Relaxed structures from a DFT study of WF6 adsorbed on 4H-SiC(0001), with one H on each top Si atom

They can include metastable forms and reference structures, such as a clean host or a free molecule. Learned potentials proposed many of the starting structures, and made any amorphous part.

A slab (C48F6H24Si48W), relaxed in r2SCAN+rVV10 with the first 36 atoms held:
127
Lattice="10.6518 0 0 -5.3259 9.2248 0 0 0 32" pbc="T T F"
H 0 0 5
H 5.326 0 5
H 2.663 1.537 5
H 7.989 1.537 5
H 0 3.075 5
H 5.326 3.075 5
H -2.663 4.612 5
H 2.663 4.612 5
H 0 6.15 5
H 5.326 6.15 5
H -2.663 7.687 5
H 2.663 7.687 5
C 0 0 6.098
C 5.326 0 6.098
C 2.663 1.537 6.098
C 7.989 1.537 6.098
C 0 3.075 6.098
C 5.326 3.075 6.098
C -2.663 4.612 6.098
C 2.663 4.612 6.098
C 0 6.15 6.098
C 5.326 6.15 6.098
C -2.663 7.687 6.098
C 2.663 7.687 6.098
Si 3.551 0 6.729
Si 8.877 0 6.729
Si 0.888 1.537 6.729
Si 6.213 1.537 6.729
Si -1.775 3.075 6.729
Si 3.551 3.075 6.729
Si 0.888 4.612 6.729
Si 6.213 4.612 6.729
Si -1.775 6.15 6.729
Si 3.551 6.15 6.729
Si -4.438 7.687 6.729
Si 0.888 7.687 6.729
C 3.551 0 8.617
C 8.877 0 8.617
C 0.888 1.537 8.617
C 6.214 1.537 8.617
C -1.775 3.075 8.617
C 3.551 3.075 8.617
C 0.888 4.612 8.617
C 6.214 4.612 8.617
C -1.775 6.15 8.617
C 3.551 6.15 8.617
C -4.438 7.687 8.617
C 0.888 7.687 8.617
Si 0 -0.001 9.246
Si 5.326 0 9.246
Si 2.663 1.537 9.246
Si 7.989 1.537 9.246
Si 0 3.075 9.246
Si 5.326 3.075 9.246
Si -2.663 4.612 9.246
Si 2.663 4.612 9.246
Si 0 6.149 9.246
Si 5.326 6.149 9.246
Si -2.663 7.687 9.246
Si 2.663 7.687 9.246
C 0 -0.001 11.129
C 5.326 -0.001 11.129
C 2.663 1.537 11.129
C 7.989 1.537 11.129
C 0 3.074 11.129
C 5.326 3.074 11.129
C -2.663 4.612 11.129
C 2.663 4.612 11.129
C 0 6.149 11.129
C 5.326 6.149 11.13
C -2.663 7.687 11.129
C 2.663 7.687 11.129
Si 1.775 -0.001 11.764
Si 7.101 -0.001 11.764
Si -0.888 1.536 11.763
Si 4.438 1.537 11.764
Si 1.776 3.074 11.764
Si 7.101 3.074 11.763
Si -0.888 4.612 11.764
Si 4.438 4.612 11.764
Si -3.551 6.149 11.764
Si 1.776 6.149 11.764
Si -0.888 7.687 11.764
Si 4.438 7.687 11.764
C 1.775 -0.001 13.657
C 4.438 1.537 13.657
C 9.764 1.536 13.655
C 1.776 3.074 13.655
C 7.101 3.074 13.655
C -0.888 4.611 13.657
C 4.438 4.612 13.657
C -3.551 6.149 13.655
C 1.776 6.149 13.655
C -0.888 7.687 13.655
C 4.438 7.686 13.657
C 1.775 9.224 13.656
Si 0 -0.001 14.273
Si 2.663 1.537 14.273
Si 7.989 1.537 14.274
Si 0.001 3.073 14.27
Si 5.326 3.074 14.273
Si 2.663 4.611 14.274
Si 7.988 4.611 14.27
Si 0 6.15 14.271
Si 5.326 6.149 14.273
Si -2.663 7.686 14.274
Si 2.663 7.686 14.273
Si 0 9.223 14.273
H -0.001 0.001 15.764
H 2.661 1.538 15.764
H 7.989 1.537 15.763
H 0.004 3.068 15.759
H 5.328 3.075 15.764
H 2.662 4.611 15.764
H 7.982 4.61 15.759
H 5.328 6.149 15.764
H 0.002 6.154 15.76
H -2.662 7.686 15.764
H 2.661 7.685 15.764
H 0 9.222 15.764
F -1.626 3.263 17.947
F 0.61 4.598 17.952
F -1.664 5.866 17.963
W -0.892 4.569 19.014
F -0.119 3.275 20.066
F -2.391 4.538 20.077
F -0.162 5.874 20.083

A slab (C48F6H24Si48W), relaxed in r2SCAN+rVV10 with the first 36 atoms held:
127
Lattice="10.6518 0 0 -5.3259 9.2248 0 0 0 32" pbc="T T F"
H 0 0 5
H 5.326 0 5
H 2.663 1.537 5
H 7.989 1.537 5
H 0 3.075 5
H 5.326 3.075 5
H -2.663 4.612 5
H 2.663 4.612 5
H 0 6.15 5
H 5.326 6.15 5
H -2.663 7.687 5
H 2.663 7.687 5
C 0 0 6.098
C 5.326 0 6.098
C 2.663 1.537 6.098
C 7.989 1.537 6.098
C 0 3.075 6.098
C 5.326 3.075 6.098
C -2.663 4.612 6.098
C 2.663 4.612 6.098
C 0 6.15 6.098
C 5.326 6.15 6.098
C -2.663 7.687 6.098
C 2.663 7.687 6.098
Si 3.551 0 6.729
Si 8.877 0 6.729
Si 0.888 1.537 6.729
Si 6.213 1.537 6.729
Si -1.775 3.075 6.729
Si 3.551 3.075 6.729
Si 0.888 4.612 6.729
Si 6.213 4.612 6.729
Si -1.775 6.15 6.729
Si 3.551 6.15 6.729
Si -4.438 7.687 6.729
Si 0.888 7.687 6.729
C 3.551 0 8.617
C 8.877 0 8.617
C 0.888 1.537 8.617
C 6.214 1.537 8.617
C -1.775 3.075 8.617
C 3.551 3.075 8.617
C 0.888 4.612 8.617
C 6.214 4.612 8.617
C -1.775 6.149 8.617
C 3.551 6.15 8.617
C -4.438 7.687 8.617
C 0.888 7.687 8.617
Si 0 0 9.245
Si 5.326 0 9.246
Si 2.663 1.537 9.245
Si 7.989 1.537 9.245
Si 0 3.075 9.245
Si 5.326 3.074 9.246
Si -2.663 4.612 9.245
Si 2.663 4.612 9.245
Si 0 6.149 9.246
Si 5.326 6.15 9.245
Si -2.663 7.687 9.245
Si 2.663 7.687 9.245
C 0 0 11.129
C 5.326 0 11.129
C 2.663 1.537 11.129
C 7.989 1.537 11.129
C 0 3.075 11.129
C 5.326 3.074 11.129
C -2.663 4.612 11.129
C 2.663 4.612 11.128
C 0 6.149 11.129
C 5.326 6.149 11.129
C -2.662 7.687 11.128
C 2.663 7.687 11.129
Si 1.776 0 11.763
Si 7.101 0 11.763
Si -0.887 1.537 11.763
Si 4.439 1.537 11.764
Si 1.776 3.074 11.763
Si 7.102 3.075 11.764
Si -0.887 4.612 11.764
Si 4.438 4.612 11.762
Si -3.55 6.149 11.762
Si 1.776 6.149 11.763
Si -0.887 7.687 11.763
Si 4.439 7.687 11.763
C 1.776 -0.001 13.655
C 7.102 0 13.655
C -0.887 1.537 13.655
C 4.439 1.537 13.656
C 1.776 3.074 13.655
C 7.102 3.074 13.656
C -0.887 4.612 13.656
C 4.438 4.611 13.654
C -3.55 6.149 13.654
C 1.776 6.149 13.655
C -0.887 7.687 13.655
C 4.439 7.687 13.656
Si 0.001 0 14.27
Si 5.327 -0.001 14.272
Si 2.663 1.537 14.272
Si 7.989 1.537 14.273
Si 0 3.074 14.272
Si 5.326 3.075 14.272
Si -2.663 4.612 14.272
Si 2.663 4.612 14.273
Si 0.001 6.149 14.272
Si 5.327 6.148 14.268
Si -2.663 7.687 14.273
Si 2.663 7.687 14.27
H 0.003 0.003 15.76
H 2.662 1.536 15.763
H 7.99 1.535 15.763
H 0 3.073 15.763
H 5.325 3.077 15.763
H -2.664 4.614 15.763
H 2.664 4.611 15.762
H 0.002 6.15 15.763
H 5.33 6.141 15.756
H -2.662 7.686 15.762
H 2.659 7.687 15.76
H 0.002 9.224 15.763
F 3.748 6.286 17.936
F 6.01 7.584 17.93
F 3.759 8.885 18.025
W 4.531 7.546 19.023
F 5.304 6.205 20.015
F 3.058 7.513 20.121
F 5.309 8.805 20.114

A slab (C48F6H24Si48W), relaxed in r2SCAN+rVV10 with the first 36 atoms held:
127
Lattice="10.6518 0 0 -5.3259 9.2248 0 0 0 32" pbc="T T F"
H 0 0 5
H 5.326 0 5
H 2.663 1.537 5
H 7.989 1.537 5
H 0 3.075 5
H 5.326 3.075 5
H -2.663 4.612 5
H 2.663 4.612 5
H 0 6.15 5
H 5.326 6.15 5
H -2.663 7.687 5
H 2.663 7.687 5
C 0 0 6.098
C 5.326 0 6.098
C 2.663 1.537 6.098
C 7.989 1.537 6.098
C 0 3.075 6.098
C 5.326 3.075 6.098
C -2.663 4.612 6.098
C 2.663 4.612 6.098
C 0 6.15 6.098
C 5.326 6.15 6.098
C -2.663 7.687 6.098
C 2.663 7.687 6.098
Si 3.551 0 6.729
Si 8.877 0 6.729
Si 0.888 1.537 6.729
Si 6.213 1.537 6.729
Si -1.775 3.075 6.729
Si 3.551 3.075 6.729
Si 0.888 4.612 6.729
Si 6.213 4.612 6.729
Si -1.775 6.15 6.729
Si 3.551 6.15 6.729
Si -4.438 7.687 6.729
Si 0.888 7.687 6.729
C 3.551 0 8.617
C 8.877 0 8.617
C 0.888 1.537 8.617
C 6.214 1.537 8.617
C -1.775 3.075 8.617
C 3.551 3.075 8.617
C 0.888 4.612 8.617
C 6.214 4.612 8.617
C -1.775 6.15 8.617
C 3.551 6.15 8.617
C -4.438 7.687 8.617
C 0.888 7.687 8.617
Si 0 0 9.246
Si 5.326 0 9.246
Si 2.663 1.537 9.246
Si 7.989 1.537 9.246
Si 0 3.075 9.246
Si 5.326 3.075 9.246
Si -2.663 4.612 9.246
Si 2.663 4.612 9.246
Si 0 6.15 9.246
Si 5.326 6.15 9.246
Si -2.663 7.687 9.246
Si 2.663 7.687 9.246
C 0 0 11.129
C 5.326 0 11.129
C 2.663 1.537 11.129
C 7.989 1.537 11.129
C 0 3.075 11.129
C 5.326 3.075 11.129
C -2.663 4.612 11.129
C 2.663 4.612 11.129
C 0 6.149 11.129
C 5.326 6.149 11.129
C -2.663 7.687 11.129
C 2.663 7.687 11.129
Si 1.775 0 11.764
Si 7.101 0 11.764
Si -0.888 1.538 11.763
Si 4.438 1.537 11.764
Si 1.775 3.075 11.764
Si 7.101 3.075 11.764
Si -0.888 4.612 11.764
Si 4.438 4.612 11.764
Si -3.551 6.149 11.764
Si 1.775 6.15 11.764
Si -0.888 7.687 11.764
Si 4.438 7.687 11.764
C 1.775 0 13.657
C 7.101 0 13.656
C -0.888 1.538 13.655
C 4.438 1.537 13.655
C 1.775 3.075 13.655
C 7.101 3.075 13.657
C -0.888 4.612 13.656
C 4.438 4.612 13.657
C -3.551 6.149 13.655
C 1.775 6.15 13.657
C -0.888 7.687 13.655
C 4.438 7.687 13.655
Si 5.326 0 14.274
Si 10.651 0 14.27
Si 2.663 1.538 14.27
Si 7.989 1.537 14.273
Si 0 3.075 14.274
Si 5.325 3.074 14.273
Si -2.663 4.612 14.273
Si 2.663 4.612 14.273
Si 0 6.15 14.273
Si 5.326 6.15 14.274
Si -2.663 7.686 14.27
Si 2.663 7.687 14.273
H 5.325 0 15.764
H 10.645 0 15.76
H 2.666 1.543 15.76
H 7.991 1.537 15.764
H 0 3.074 15.764
H 5.324 3.073 15.764
H -2.664 4.614 15.764
H 2.662 4.61 15.764
H -0.002 6.151 15.764
H 5.326 6.15 15.764
H -2.66 7.681 15.76
H 2.665 7.688 15.764
F 3.275 0.004 17.953
F 1.021 1.308 17.962
F -4.308 7.93 17.961
W 1.775 0.005 19.018
F 0.279 0.007 20.086
F 2.531 1.303 20.078
F -2.799 7.929 20.077
